Relaxed structures from a DFT study of these cases:
- bulk polar (Pca21) HfO2; stress-free
- bulk NiAs-type WN; stress-free
- a shorted capacitor of polar (Pca21) HfO2 (111) between N-ended WN(0001) electrodes; 6 cation planes thick, NiAs-type WN strained to fit the film, abrupt single-domain model

They can include metastable forms, forms that only their symmetry keeps from distorting, and reference structures, such as a clean host or a free molecule. Many lattices were held, and may come from another functional. Learned potentials proposed many of the starting structures, and made any amorphous part.

A periodic stack of film and electrode (24 Hf, 28 N, 48 O and 21 W atoms), relaxed in r2SCAN+rVV10 with its third lattice vector free:
121
Lattice="-3.4706 6.1986 0 -7.2375 0 0 -1.9321 -2.6823 28.8114" pbc="T T T"
Hf -5.091 3.238 0.035
Hf -8.96 3.286 0.229
O -3.374 1.961 0.499
O -8.957 5.35 0.898
O -6.946 3.019 0.973
O -0.6 0.427 1.629
O -4.566 3.678 1.956
O -3.331 -0.012 2.064
O -9.095 3.233 2.324
O -5.45 1.162 2.753
Hf -3.513 1.998 2.779
Hf -7.231 2.111 2.854
Hf -8.613 5.263 2.993
Hf -5.124 5.333 3.06
O -6.878 4.097 3.482
O -1.714 1.194 3.766
O -10.438 5.099 3.85
O -4.067 2.534 4.629
O -4.543 -0.362 4.903
O -6.793 2.109 5.02
O -5.304 5.32 5.185
O -8.922 3.288 5.634
Hf -6.974 4.129 5.709
Hf -3.486 4.214 5.815
Hf -1.376 1.177 5.888
Hf -5.125 1.251 6.012
O -6.896 0.004 6.399
O -5.197 3.328 6.726
O -3.178 1.005 6.794
O -7.553 4.652 7.566
O -8.012 1.752 7.814
O -10.26 4.22 7.95
O -5.304 1.227 8.128
O -5.153 5.4 8.57
Hf -6.986 0.051 8.65
Hf -3.482 0.125 8.751
Hf -4.848 3.291 8.832
Hf -8.591 3.353 8.935
O -3.133 2.115 9.334
O -5.196 -0.762 9.681
O -6.65 3.109 9.729
O -7.574 0.592 10.495
O -4.257 3.856 10.739
O -3.014 0.145 10.887
O -8.76 3.312 11.049
O -5.164 1.293 11.574
Hf -3.215 2.173 11.576
Hf -6.958 2.246 11.689
Hf -4.816 -0.826 11.756
Hf -1.35 -0.734 11.899
O -6.57 4.232 12.272
O -6.636 -1.025 12.556
O -8.638 1.35 12.683
O -3.862 2.769 13.373
O -4.088 -0.151 13.658
O -6.49 2.356 13.857
O -1.526 -0.762 14.018
O -8.556 3.569 14.256
Hf -10.361 4.351 14.577
Hf -6.724 4.371 14.588
Hf -4.899 1.358 14.668
O -6.505 0.125 14.763
Hf -8.138 1.322 14.754
O -2.902 1.704 15.465
O -4.9 3.442 15.531
N -3.461 -0.904 16.633
N -7.523 2.629 16.644
N -9.61 4.408 16.698
N -8.148 0.061 16.761
N -5.413 0.979 16.788
N -10.116 1.766 16.848
N -4.915 3.551 16.917
W -5.034 -0.625 17.975
W -6.554 3.827 18.037
W -7.593 -1.415 18.084
W -2.464 0.24 18.12
W -7.025 1.159 18.05
W -9.034 2.957 18.06
W -4.38 2.041 18.176
N -1.938 -1.221 19.614
N -6.55 -0.3 19.617
N -8.597 1.436 19.601
N -5.984 2.346 19.585
N -10.585 3.245 19.632
N -8.011 4.121 19.617
N -3.969 0.548 19.657
W -7.63 -1.457 21.048
W -4.995 -0.597 21.046
W -6.46 3.846 21.045
W -7.057 1.19 21.062
W -4.429 2.079 21.069
W -9.05 2.936 21.07
W -9.627 0.298 21.183
N -6.063 -1.757 22.511
N -3.461 -0.853 22.532
N -8.077 0.041 22.539
N -5.486 0.914 22.488
N -10.133 1.796 22.522
N -7.511 2.696 22.546
N -4.896 3.58 22.507
W -7.592 -1.504 23.996
W -5.072 -0.571 23.971
W -4.48 2.08 23.997
W -9.033 2.987 24.044
W -6.381 3.916 24.026
W -7.014 1.204 24.053
N -4.524 -2.078 25.219
N -9.117 -1.141 25.222
N -8.61 1.399 25.181
N -10.607 3.193 25.215
N -6.606 -0.286 25.261
N -4.033 0.588 25.287
N -6.008 2.393 25.253
W -9.758 0.332 26.193
O -9.76 1.704 27.642
O -2.971 -0.92 27.754
O -5.288 1.55 28.144
O -7.468 -1.45 28.154
O -7.451 2.653 28.522
Hf -1.995 -2.635 28.568
Hf -9.285 3.508 28.77
